Relaxed structures from a DFT study of these cases:
- MoO2Cl2 adsorbed on a full inhibitor layer of HCOOH (bound by HCOOH → CHO2* + ½ H2; 5.6 per nm²) on bare TiN(100)
- the reaction [CHO2]* + MoO2Cl2 → Cl* + [CHO2]MoO2Cl* at a full inhibitor layer of HCOOH (bound by HCOOH → CHO2* + ½ H2; 5.6 per nm²) on bare TiN(100)
- the reaction MoO2Cl2 → MoO2Cl* + Cl* at a full inhibitor layer of HCOOH (bound by HCOOH → CHO2* + ½ H2; 5.6 per nm²) on bare TiN(100)
- MoO2Cl2 adsorbed on a full inhibitor layer of HCOOH (bound by HCOOH → CHO2* + ½ H2; 5.6 per nm²), less one molecule per cell, on bare TiN(100)
- the reaction MoO2Cl2 → MoO2Cl* + Cl* at a full inhibitor layer of HCOOH (bound by HCOOH → CHO2* + ½ H2; 5.6 per nm²), less one molecule per cell, on bare TiN(100)
- the reaction [CHO2]* + MoO2Cl2 → Cl* + [CHO2]MoO2Cl* at a full inhibitor layer of HCOOH (bound by HCOOH → CHO2* + ½ H2; 5.6 per nm²), less one molecule per cell, on bare TiN(100)

They can include metastable forms and reference structures, such as a clean host or a free molecule. Learned potentials proposed many of the starting structures, and made any amorphous part.

A slab (C10Cl2H10MoN80O22Ti80), relaxed in r2SCAN+rVV10 with the first 80 atoms held:
205
Lattice="13.3585 0 0 0 13.3585 0 0 0 27.5" pbc="T T F"
N 0 0 6
N 6.679 0 6
Ti 4.676 0.668 6
Ti 11.355 0.668 6
N 2.672 1.336 6
N 9.351 1.336 6
Ti 0.668 2.004 6
Ti 7.347 2.004 6
N 5.343 2.672 6
N 12.023 2.672 6
Ti 3.34 3.34 6
Ti 10.019 3.34 6
N 1.336 4.008 6
N 8.015 4.008 6
Ti 6.011 4.676 6
Ti 12.691 4.676 6
N 4.008 5.343 6
N 10.687 5.343 6
Ti 2.004 6.011 6
Ti 8.683 6.011 6
N 0 6.679 6
N 6.679 6.679 6
Ti 4.676 7.347 6
Ti 11.355 7.347 6
N 2.672 8.015 6
N 9.351 8.015 6
Ti 0.668 8.683 6
Ti 7.347 8.683 6
N 5.343 9.351 6
N 12.023 9.351 6
Ti 3.34 10.019 6
Ti 10.019 10.019 6
N 1.336 10.687 6
N 8.015 10.687 6
Ti 6.011 11.355 6
Ti 12.691 11.355 6
N 4.008 12.023 6
N 10.687 12.023 6
Ti 2.004 12.691 6
Ti 8.683 12.691 6
Ti 0 0 8.112
Ti 6.679 0 8.112
N 4.676 0.668 8.112
N 11.355 0.668 8.112
Ti 2.672 1.336 8.112
Ti 9.351 1.336 8.112
N 0.668 2.004 8.112
N 7.347 2.004 8.112
Ti 5.343 2.672 8.112
Ti 12.023 2.672 8.112
N 3.34 3.34 8.112
N 10.019 3.34 8.112
Ti 1.336 4.008 8.112
Ti 8.015 4.008 8.112
N 6.011 4.676 8.112
N 12.691 4.676 8.112
Ti 4.008 5.343 8.112
Ti 10.687 5.343 8.112
N 2.004 6.011 8.112
N 8.683 6.011 8.112
Ti 0 6.679 8.112
Ti 6.679 6.679 8.112
N 4.676 7.347 8.112
N 11.355 7.347 8.112
Ti 2.672 8.015 8.112
Ti 9.351 8.015 8.112
N 0.668 8.683 8.112
N 7.347 8.683 8.112
Ti 5.343 9.351 8.112
Ti 12.023 9.351 8.112
N 3.34 10.019 8.112
N 10.019 10.019 8.112
Ti 1.336 10.687 8.112
Ti 8.015 10.687 8.112
N 6.011 11.355 8.112
N 12.691 11.355 8.112
Ti 4.008 12.023 8.112
Ti 10.687 12.023 8.112
N 2.004 12.691 8.112
N 8.683 12.691 8.112
Ti 4.669 0.666 10.22
Ti 11.353 0.664 10.215
N 9.351 1.331 10.249
Ti 0.67 2.008 10.214
Ti 7.354 2.006 10.216
Ti 3.351 3.347 10.22
Ti 10.026 3.337 10.219
Ti 6.024 4.673 10.219
Ti 12.695 4.679 10.234
Ti 2.009 6.011 10.224
Ti 8.689 6.014 10.229
Ti 11.361 7.343 10.235
Ti 4.674 7.352 10.226
Ti 0.661 8.687 10.235
Ti 7.349 8.678 10.226
Ti 3.333 10.015 10.229
Ti 10.014 10.02 10.227
Ti 6 11.358 10.223
Ti 12.685 11.351 10.236
Ti 1.996 12.693 10.221
Ti 8.672 12.683 10.222
N 6.674 0.002 10.254
N 2.672 1.34 10.251
N 5.349 2.669 10.251
N 12.027 2.673 10.253
N 1.341 4.01 10.255
N 8.024 4.008 10.253
N 4.016 5.346 10.254
N 10.691 5.341 10.262
N 0.004 6.679 10.263
N 6.681 6.679 10.257
N 2.668 8.016 10.26
N 9.355 8.015 10.26
N 5.342 9.352 10.257
N 12.018 9.351 10.265
N 1.331 10.689 10.261
N 8.006 10.684 10.256
N 3.999 12.022 10.256
N 10.682 12.021 10.257
N 13.355 13.357 10.253
N 11.349 0.662 12.244
N 0.676 2.011 12.242
N 4.646 0.663 12.287
N 7.377 2.01 12.282
N 10.04 3.308 12.283
N 3.381 3.353 12.279
N 6.039 4.65 12.285
N 2.027 5.988 12.286
N 8.678 6.03 12.3
N 11.369 7.319 12.302
N 4.666 7.368 12.298
N 0.653 8.709 12.303
N 7.356 8.661 12.297
N 3.344 9.999 12.3
N 9.996 10.043 12.292
N 5.984 11.381 12.291
N 1.983 12.723 12.288
N 8.641 12.679 12.285
Ti 6.661 0.005 12.365
Ti 13.348 0.003 12.363
Ti 9.353 1.324 12.357
Ti 2.669 1.35 12.362
Ti 5.363 2.669 12.358
Ti 12.035 2.67 12.364
Ti 1.353 4.009 12.37
Ti 8.034 4.002 12.367
N 12.701 4.669 12.364
Ti 4.031 5.341 12.364
Ti 10.696 5.332 12.384
Ti 0.006 6.67 12.382
Ti 6.684 6.677 12.37
Ti 2.669 8.016 12.376
Ti 9.353 8.014 12.375
Ti 5.339 9.353 12.369
Ti 12.015 9.359 12.385
Ti 1.325 10.697 12.38
Ti 7.991 10.689 12.367
N 12.679 11.361 12.365
Ti 3.986 12.027 12.368
Ti 10.669 12.024 12.373
O 6.498 0.333 14.386
O 13.199 0.331 14.372
O 9.461 1 14.371
O 2.574 1.699 14.374
O 12.197 2.345 14.373
O 5.544 2.373 14.377
O 1.598 3.725 14.375
O 8.348 4.13 14.38
O 10.361 5.137 14.387
O 4.362 5.461 14.383
O 6.365 6.493 14.388
O 0.347 6.824 14.385
O 2.358 7.837 14.391
O 9.666 8.178 14.389
O 11.677 9.191 14.394
O 5.662 9.514 14.387
O 7.666 10.545 14.387
O 1.657 10.87 14.391
O 3.666 11.889 14.387
O 10.435 12.33 14.389
C 12.691 1.334 14.939
C 6.035 1.362 14.943
C 2.162 2.749 14.937
C 9.355 4.631 14.949
C 5.373 5.957 14.946
C 6.665 10.027 14.948
C 9.895 13.324 14.941
C 1.353 7.322 14.952
C 10.669 8.688 14.955
C 2.662 11.378 14.951
H 12.676 1.329 16.036
H 6.063 1.383 16.041
H 2.289 2.816 16.024
H 9.355 4.623 16.045
H 5.389 5.917 16.044
H 1.354 7.305 16.049
H 6.667 10.022 16.047
H 2.664 11.376 16.049
H 9.803 13.293 16.036
H 10.663 8.695 16.052
Cl 11.987 6.021 17.216
O 10.94 2.92 17.278
O 0.33 3.217 17.401
Mo 12.203 3.866 17.885
Cl 12.099 3.882 20.147

A slab (C10Cl2H10MoN80O22Ti80), relaxed in r2SCAN+rVV10 with the first 80 atoms held:
205
Lattice="13.3585 0 0 0 13.3585 0 0 0 27.5" pbc="T T F"
N 0 0 6
N 6.679 0 6
Ti 4.676 0.668 6
Ti 11.355 0.668 6
N 2.672 1.336 6
N 9.351 1.336 6
Ti 0.668 2.004 6
Ti 7.347 2.004 6
N 5.343 2.672 6
N 12.023 2.672 6
Ti 3.34 3.34 6
Ti 10.019 3.34 6
N 1.336 4.008 6
N 8.015 4.008 6
Ti 6.011 4.676 6
Ti 12.691 4.676 6
N 4.008 5.343 6
N 10.687 5.343 6
Ti 2.004 6.011 6
Ti 8.683 6.011 6
N 0 6.679 6
N 6.679 6.679 6
Ti 4.676 7.347 6
Ti 11.355 7.347 6
N 2.672 8.015 6
N 9.351 8.015 6
Ti 0.668 8.683 6
Ti 7.347 8.683 6
N 5.343 9.351 6
N 12.023 9.351 6
Ti 3.34 10.019 6
Ti 10.019 10.019 6
N 1.336 10.687 6
N 8.015 10.687 6
Ti 6.011 11.355 6
Ti 12.691 11.355 6
N 4.008 12.023 6
N 10.687 12.023 6
Ti 2.004 12.691 6
Ti 8.683 12.691 6
Ti 0 0 8.112
Ti 6.679 0 8.112
N 4.676 0.668 8.112
N 11.355 0.668 8.112
Ti 2.672 1.336 8.112
Ti 9.351 1.336 8.112
N 0.668 2.004 8.112
N 7.347 2.004 8.112
Ti 5.343 2.672 8.112
Ti 12.023 2.672 8.112
N 3.34 3.34 8.112
N 10.019 3.34 8.112
Ti 1.336 4.008 8.112
Ti 8.015 4.008 8.112
N 6.011 4.676 8.112
N 12.691 4.676 8.112
Ti 4.008 5.343 8.112
Ti 10.687 5.343 8.112
N 2.004 6.011 8.112
N 8.683 6.011 8.112
Ti 0 6.679 8.112
Ti 6.679 6.679 8.112
N 4.676 7.347 8.112
N 11.355 7.347 8.112
Ti 2.672 8.015 8.112
Ti 9.351 8.015 8.112
N 0.668 8.683 8.112
N 7.347 8.683 8.112
Ti 5.343 9.351 8.112
Ti 12.023 9.351 8.112
N 3.34 10.019 8.112
N 10.019 10.019 8.112
Ti 1.336 10.687 8.112
Ti 8.015 10.687 8.112
N 6.011 11.355 8.112
N 12.691 11.355 8.112
Ti 4.008 12.023 8.112
Ti 10.687 12.023 8.112
N 2.004 12.691 8.112
N 8.683 12.691 8.112
Ti 4.669 0.667 10.218
Ti 11.353 0.665 10.215
Ti 0.67 2.008 10.215
Ti 7.354 2.005 10.218
Ti 3.35 3.346 10.221
Ti 10.027 3.337 10.221
Ti 6.023 4.673 10.221
Ti 12.695 4.679 10.235
Ti 2.008 6.011 10.225
Ti 8.69 6.014 10.229
Ti 11.361 7.344 10.234
Ti 4.674 7.353 10.226
Ti 0.662 8.687 10.235
Ti 7.348 8.678 10.226
Ti 3.333 10.016 10.23
Ti 10.014 10.02 10.226
Ti 6 11.358 10.222
Ti 12.685 11.35 10.234
Ti 1.997 12.693 10.22
Ti 8.673 12.684 10.222
N 6.674 0.002 10.253
N 2.672 1.34 10.251
N 9.351 1.332 10.25
N 5.349 2.67 10.252
N 12.026 2.673 10.255
N 1.341 4.009 10.256
N 8.024 4.008 10.254
N 4.016 5.346 10.255
N 10.692 5.341 10.262
N 0.004 6.679 10.264
N 6.681 6.678 10.257
N 2.668 8.016 10.26
N 9.354 8.015 10.26
N 5.342 9.352 10.257
N 12.018 9.351 10.264
N 1.331 10.689 10.262
N 8.007 10.684 10.255
N 3.999 12.022 10.255
N 10.682 12.021 10.256
N 13.355 13.357 10.251
N 11.349 0.661 12.246
N 0.675 2.011 12.243
N 4.646 0.663 12.286
N 7.377 2.01 12.286
N 10.039 3.307 12.29
N 3.382 3.352 12.282
N 6.038 4.65 12.288
N 2.027 5.987 12.288
N 8.677 6.032 12.296
N 11.369 7.32 12.3
N 4.666 7.369 12.297
N 0.653 8.71 12.303
N 7.356 8.661 12.297
N 3.345 9.999 12.302
N 9.996 10.043 12.291
N 5.984 11.381 12.29
N 1.984 12.722 12.286
N 8.642 12.678 12.285
Ti 6.66 0.004 12.363
Ti 13.349 0 12.36
Ti 9.353 1.323 12.359
Ti 2.67 1.35 12.363
Ti 5.363 2.668 12.362
Ti 12.035 2.668 12.368
Ti 1.352 4.009 12.374
Ti 8.035 4.002 12.369
N 12.701 4.668 12.368
Ti 4.032 5.341 12.366
Ti 10.698 5.33 12.383
Ti 0.006 6.671 12.384
Ti 6.683 6.678 12.37
Ti 2.67 8.016 12.378
Ti 9.353 8.014 12.376
Ti 5.339 9.354 12.371
Ti 12.016 9.36 12.386
Ti 1.325 10.696 12.382
Ti 7.991 10.689 12.366
N 12.679 11.36 12.366
Ti 3.986 12.027 12.368
Ti 10.67 12.023 12.371
O 6.491 0.318 14.383
O 13.207 0.32 14.367
O 9.457 0.989 14.377
O 2.567 1.692 14.375
O 12.2 2.334 14.384
O 5.536 2.359 14.381
O 1.595 3.722 14.379
O 8.336 4.16 14.382
O 10.347 5.172 14.381
O 4.36 5.473 14.384
O 6.363 6.507 14.387
O 0.347 6.83 14.384
O 2.359 7.842 14.391
O 9.665 8.178 14.389
O 11.679 9.189 14.394
O 5.66 9.525 14.388
O 7.665 10.554 14.386
O 1.655 10.879 14.392
O 3.663 11.9 14.386
O 10.434 12.319 14.386
C 6.017 1.341 14.944
C 12.707 1.324 14.94
C 2.15 2.74 14.941
C 9.325 4.703 14.945
C 5.366 5.981 14.947
C 6.659 10.046 14.948
C 9.886 13.306 14.941
C 1.353 7.328 14.951
C 10.673 8.682 14.954
C 2.654 11.4 14.951
H 6.022 1.344 16.042
H 12.719 1.318 16.037
H 2.262 2.796 16.029
H 9.292 4.773 16.039
H 5.373 5.963 16.045
H 1.353 7.311 16.049
H 6.654 10.059 16.047
H 2.646 11.421 16.049
H 9.78 13.262 16.034
H 10.671 8.679 16.052
Cl 12.025 5.947 17.175
Cl 10.484 2.611 17.545
O 0.332 3.142 17.497
Mo 12.29 3.889 18.085
O 12.39 4.031 19.758

A slab (C10Cl2H10MoN80O22Ti80), relaxed in r2SCAN+rVV10 with the first 80 atoms held:
205
Lattice="13.3585 0 0 0 13.3585 0 0 0 27.5" pbc="T T F"
N 0 0 6
N 6.679 0 6
Ti 4.676 0.668 6
Ti 11.355 0.668 6
N 2.672 1.336 6
N 9.351 1.336 6
Ti 0.668 2.004 6
Ti 7.347 2.004 6
N 5.343 2.672 6
N 12.023 2.672 6
Ti 3.34 3.34 6
Ti 10.019 3.34 6
N 1.336 4.008 6
N 8.015 4.008 6
Ti 6.011 4.676 6
Ti 12.691 4.676 6
N 4.008 5.343 6
N 10.687 5.343 6
Ti 2.004 6.011 6
Ti 8.683 6.011 6
N 0 6.679 6
N 6.679 6.679 6
Ti 4.676 7.347 6
Ti 11.355 7.347 6
N 2.672 8.015 6
N 9.351 8.015 6
Ti 0.668 8.683 6
Ti 7.347 8.683 6
N 5.343 9.351 6
N 12.023 9.351 6
Ti 3.34 10.019 6
Ti 10.019 10.019 6
N 1.336 10.687 6
N 8.015 10.687 6
Ti 6.011 11.355 6
Ti 12.691 11.355 6
N 4.008 12.023 6
N 10.687 12.023 6
Ti 2.004 12.691 6
Ti 8.683 12.691 6
Ti 0 0 8.112
Ti 6.679 0 8.112
N 4.676 0.668 8.112
N 11.355 0.668 8.112
Ti 2.672 1.336 8.112
Ti 9.351 1.336 8.112
N 0.668 2.004 8.112
N 7.347 2.004 8.112
Ti 5.343 2.672 8.112
Ti 12.023 2.672 8.112
N 3.34 3.34 8.112
N 10.019 3.34 8.112
Ti 1.336 4.008 8.112
Ti 8.015 4.008 8.112
N 6.011 4.676 8.112
N 12.691 4.676 8.112
Ti 4.008 5.343 8.112
Ti 10.687 5.343 8.112
N 2.004 6.011 8.112
N 8.683 6.011 8.112
Ti 0 6.679 8.112
Ti 6.679 6.679 8.112
N 4.676 7.347 8.112
N 11.355 7.347 8.112
Ti 2.672 8.015 8.112
Ti 9.351 8.015 8.112
N 0.668 8.683 8.112
N 7.347 8.683 8.112
Ti 5.343 9.351 8.112
Ti 12.023 9.351 8.112
N 3.34 10.019 8.112
N 10.019 10.019 8.112
Ti 1.336 10.687 8.112
Ti 8.015 10.687 8.112
N 6.011 11.355 8.112
N 12.691 11.355 8.112
Ti 4.008 12.023 8.112
Ti 10.687 12.023 8.112
N 2.004 12.691 8.112
N 8.683 12.691 8.112
Ti 4.668 0.664 10.217
Ti 11.351 0.668 10.216
N 2.67 1.34 10.249
Ti 0.666 2.009 10.216
Ti 7.355 2.006 10.224
Ti 3.353 3.345 10.216
Ti 10.026 3.347 10.239
Ti 6.024 4.673 10.222
Ti 12.689 4.681 10.233
Ti 2.009 6.01 10.221
Ti 8.698 6.006 10.243
Ti 11.358 7.339 10.236
Ti 4.676 7.352 10.223
Ti 0.661 8.69 10.231
Ti 7.351 8.675 10.224
Ti 3.335 10.016 10.226
Ti 10.015 10.019 10.224
Ti 6 11.356 10.219
Ti 12.686 11.354 10.233
Ti 1.996 12.694 10.221
Ti 8.671 12.683 10.221
N 6.673 0.002 10.251
N 13.354 0 10.251
N 9.351 1.335 10.252
N 5.349 2.668 10.251
N 12.023 2.674 10.257
N 1.34 4.009 10.254
N 8.024 4.008 10.254
N 4.016 5.346 10.252
N 10.692 5.342 10.271
N 0.006 6.681 10.264
N 6.685 6.676 10.258
N 2.669 8.016 10.256
N 9.355 8.013 10.262
N 5.344 9.351 10.257
N 12.018 9.351 10.265
N 1.332 10.69 10.26
N 8.006 10.683 10.255
N 3.998 12.021 10.254
N 10.682 12.022 10.253
N 11.347 0.662 12.246
N 0.674 2.011 12.248
N 4.643 0.659 12.283
N 7.368 1.995 12.282
N 10.029 3.322 12.343
N 3.379 3.351 12.278
N 6.025 4.651 12.275
N 12.719 4.667 12.33
N 2.028 5.989 12.284
N 8.689 6.023 12.34
N 11.375 7.338 12.284
N 4.666 7.369 12.288
N 0.655 8.712 12.298
N 7.358 8.659 12.289
N 3.348 9.999 12.295
N 9.998 10.049 12.28
N 5.984 11.377 12.287
N 1.983 12.722 12.288
N 8.64 12.676 12.285
Ti 6.659 0.003 12.36
Ti 13.349 0.004 12.355
Ti 2.666 1.349 12.355
Ti 9.349 1.318 12.351
Ti 5.357 2.663 12.358
Ti 12.029 2.667 12.366
Ti 1.352 4.007 12.364
Ti 8.031 3.997 12.364
Ti 4.029 5.338 12.364
Ti 0.021 6.681 12.384
Ti 6.683 6.674 12.372
Ti 2.678 8.018 12.369
Ti 9.35 8.013 12.385
Ti 5.341 9.354 12.372
Ti 12.016 9.362 12.391
Ti 1.325 10.697 12.377
Ti 7.992 10.693 12.369
N 12.681 11.362 12.362
Ti 3.986 12.025 12.366
Ti 10.671 12.022 12.361
Ti 10.711 5.344 12.453
O 6.47 0.3 14.385
O 13.21 0.309 14.378
O 9.441 0.96 14.388
O 2.564 1.695 14.381
O 5.499 2.334 14.381
O 12.18 2.312 14.382
O 1.593 3.726 14.377
O 7.951 4.065 14.408
O 4.339 5.482 14.381
O 6.331 6.527 14.361
O 0.382 6.847 14.38
O 2.39 7.862 14.381
O 9.64 8.245 14.375
O 11.678 9.195 14.388
O 5.67 9.502 14.38
O 7.668 10.539 14.381
O 1.663 10.859 14.387
O 3.672 11.88 14.384
O 10.431 12.296 14.384
Cl 10.849 5.377 14.775
C 5.965 1.309 14.942
C 12.695 1.31 14.94
C 2.148 2.746 14.936
C 5.335 6.022 14.935
C 1.385 7.35 14.945
C 6.68 9.998 14.947
C 2.674 11.355 14.947
C 9.865 13.267 14.942
C 10.659 8.71 14.951
H 9.418 3.055 15.392
C 8.656 3.837 15.396
H 5.93 1.294 16.041
H 12.695 1.309 16.04
H 2.273 2.811 16.026
H 5.333 6.059 16.033
H 1.385 7.343 16.043
H 10.659 8.686 16.048
H 6.701 9.952 16.042
H 2.689 11.328 16.045
H 9.733 13.199 16.032
O 8.453 4.427 16.536
O 7.572 7.341 16.881
Mo 8.543 6.112 17.509
O 10.102 6.706 17.75
Cl 7.679 5.493 19.516

A slab (C10Cl2H10MoN80O22Ti80), relaxed in r2SCAN+rVV10 with the first 80 atoms held:
205
Lattice="13.3585 0 0 0 13.3585 0 0 0 27.5" pbc="T T F"
N 0 0 6
N 6.679 0 6
Ti 4.676 0.668 6
Ti 11.355 0.668 6
N 2.672 1.336 6
N 9.351 1.336 6
Ti 0.668 2.004 6
Ti 7.347 2.004 6
N 5.343 2.672 6
N 12.023 2.672 6
Ti 3.34 3.34 6
Ti 10.019 3.34 6
N 1.336 4.008 6
N 8.015 4.008 6
Ti 6.011 4.676 6
Ti 12.691 4.676 6
N 4.008 5.343 6
N 10.687 5.343 6
Ti 2.004 6.011 6
Ti 8.683 6.011 6
N 0 6.679 6
N 6.679 6.679 6
Ti 4.676 7.347 6
Ti 11.355 7.347 6
N 2.672 8.015 6
N 9.351 8.015 6
Ti 0.668 8.683 6
Ti 7.347 8.683 6
N 5.343 9.351 6
N 12.023 9.351 6
Ti 3.34 10.019 6
Ti 10.019 10.019 6
N 1.336 10.687 6
N 8.015 10.687 6
Ti 6.011 11.355 6
Ti 12.691 11.355 6
N 4.008 12.023 6
N 10.687 12.023 6
Ti 2.004 12.691 6
Ti 8.683 12.691 6
Ti 0 0 8.112
Ti 6.679 0 8.112
N 4.676 0.668 8.112
N 11.355 0.668 8.112
Ti 2.672 1.336 8.112
Ti 9.351 1.336 8.112
N 0.668 2.004 8.112
N 7.347 2.004 8.112
Ti 5.343 2.672 8.112
Ti 12.023 2.672 8.112
N 3.34 3.34 8.112
N 10.019 3.34 8.112
Ti 1.336 4.008 8.112
Ti 8.015 4.008 8.112
N 6.011 4.676 8.112
N 12.691 4.676 8.112
Ti 4.008 5.343 8.112
Ti 10.687 5.343 8.112
N 2.004 6.011 8.112
N 8.683 6.011 8.112
Ti 0 6.679 8.112
Ti 6.679 6.679 8.112
N 4.676 7.347 8.112
N 11.355 7.347 8.112
Ti 2.672 8.015 8.112
Ti 9.351 8.015 8.112
N 0.668 8.683 8.112
N 7.347 8.683 8.112
Ti 5.343 9.351 8.112
Ti 12.023 9.351 8.112
N 3.34 10.019 8.112
N 10.019 10.019 8.112
Ti 1.336 10.687 8.112
Ti 8.015 10.687 8.112
N 6.011 11.355 8.112
N 12.691 11.355 8.112
Ti 4.008 12.023 8.112
Ti 10.687 12.023 8.112
N 2.004 12.691 8.112
N 8.683 12.691 8.112
N 6.673 0.001 10.25
Ti 4.668 0.664 10.217
Ti 11.351 0.669 10.215
Ti 0.666 2.01 10.217
Ti 7.354 2.006 10.224
Ti 3.352 3.345 10.217
Ti 10.025 3.347 10.242
Ti 6.023 4.673 10.223
Ti 12.688 4.682 10.236
Ti 2.008 6.01 10.222
Ti 8.697 6.006 10.245
Ti 11.359 7.339 10.236
Ti 4.675 7.351 10.224
Ti 0.663 8.689 10.23
Ti 7.35 8.674 10.224
Ti 3.335 10.016 10.226
Ti 10.016 10.019 10.221
Ti 5.999 11.355 10.218
Ti 12.688 11.354 10.232
Ti 1.997 12.693 10.221
Ti 8.671 12.683 10.22
N 13.355 0.001 10.252
N 2.67 1.34 10.25
N 9.351 1.335 10.25
N 5.348 2.668 10.251
N 12.022 2.675 10.256
N 1.339 4.01 10.254
N 8.023 4.007 10.251
N 4.016 5.346 10.253
N 10.691 5.342 10.273
N 0.006 6.681 10.264
N 6.684 6.676 10.26
N 2.669 8.016 10.257
N 9.355 8.013 10.26
N 5.344 9.351 10.257
N 12.019 9.351 10.263
N 1.333 10.689 10.259
N 8.006 10.683 10.253
N 3.998 12.021 10.253
N 10.683 12.022 10.251
N 11.346 0.661 12.245
N 0.672 2.011 12.249
N 4.643 0.659 12.282
Ti 9.349 1.312 12.347
N 7.367 1.994 12.281
N 10.027 3.321 12.348
N 3.378 3.351 12.279
N 6.024 4.651 12.277
N 12.716 4.67 12.338
N 2.028 5.989 12.285
N 8.687 6.023 12.342
N 11.376 7.338 12.285
N 4.666 7.368 12.291
N 0.656 8.712 12.298
N 7.358 8.659 12.288
N 3.348 9.999 12.296
N 10 10.05 12.274
N 5.984 11.377 12.286
N 1.983 12.722 12.288
N 8.641 12.674 12.282
Ti 6.658 0.003 12.359
Ti 13.348 0.006 12.359
Ti 2.666 1.35 12.356
Ti 5.356 2.662 12.358
Ti 12.026 2.671 12.363
Ti 1.351 4.008 12.365
Ti 8.029 3.995 12.359
Ti 4.029 5.338 12.366
Ti 10.707 5.349 12.45
Ti 0.019 6.68 12.385
Ti 6.684 6.673 12.376
Ti 2.678 8.018 12.37
Ti 9.349 8.015 12.38
Ti 5.342 9.353 12.372
Ti 12.02 9.362 12.387
Ti 1.326 10.697 12.377
Ti 7.992 10.695 12.365
N 12.682 11.363 12.361
Ti 3.987 12.024 12.366
Ti 10.674 12.019 12.356
O 9.647 8.266 14.35
O 6.469 0.299 14.384
O 13.202 0.322 14.384
O 9.44 0.934 14.382
O 2.563 1.695 14.382
O 5.497 2.332 14.38
O 12.168 2.322 14.377
O 1.591 3.726 14.377
O 7.953 4.041 14.409
O 4.344 5.473 14.384
O 6.335 6.523 14.373
O 0.379 6.848 14.38
O 2.387 7.861 14.383
O 11.687 9.203 14.388
O 5.677 9.504 14.382
O 7.673 10.544 14.377
O 1.663 10.862 14.388
O 3.672 11.882 14.385
O 10.437 12.276 14.381
Cl 10.824 5.393 14.808
C 5.963 1.308 14.942
C 12.685 1.324 14.941
C 2.147 2.747 14.936
C 5.343 6.002 14.942
C 1.38 7.352 14.946
C 10.659 8.725 14.939
C 6.686 10.005 14.945
C 2.672 11.36 14.947
C 9.865 13.244 14.939
H 9.469 2.969 15.243
C 8.699 3.734 15.344
H 5.927 1.293 16.041
H 12.68 1.333 16.041
H 2.272 2.813 16.026
H 5.347 6.01 16.041
H 1.377 7.35 16.044
H 10.64 8.707 16.035
H 6.709 9.966 16.041
H 2.684 11.338 16.045
H 9.73 13.176 16.028
O 8.538 4.224 16.537
O 8.233 7.319 16.705
Mo 8.781 5.922 17.471
O 10.348 6.18 18.036
Cl 7.427 5.574 19.26
